Relaxed crystal structures

MgGeO3 (R32), relaxed in r2SCAN:
{"group": "R32", "cell": {"a": 4.992, "c": 13.339}, "sites": [["Mg", "6c", 0, 0, 0.3935], ["Ge", "6c", 0, 0, 0.0998], ["O", "9d", 0.2828, 0, 0], ["O", "9e", 0.6698, 0, 0.5]]}

MgGeO3 (Ibca), relaxed in r2SCAN:
{"group": "Ibca", "cell": {"a": 9.044, "b": 9.123, "c": 9.558}, "sites": [["Ge", "8b", 0.25, 0.25, 0.25], ["Ge", "8c", 0.4584, 0, 0.25], ["Mg", "8d", 0.25, 0.465, 0], ["Mg", "8e", 0, 0.25, 0.466], ["O", "16f", 0.39, 0.1529, 0.3741], ["O", "16f", 0.3929, 0.3902, 0.1649], ["O", "16f", 0.1723, 0.3807, 0.3756]]}

BeGeO3 (C2/m), relaxed in r2SCAN:
{"group": "C2/m", "cell": {"a": 11.53, "b": 2.814, "c": 5.386, "beta": 103.63}, "sites": [["Be", "4i", 0.0837, 0, 0.7911], ["Ge", "4i", 0.3518, 0, 0.6937], ["O", "4i", 0.1597, 0, 0.0933], ["O", "4i", 0.488, 0, 0.2517], ["O", "4i", 0.1715, 0, 0.5694]]}
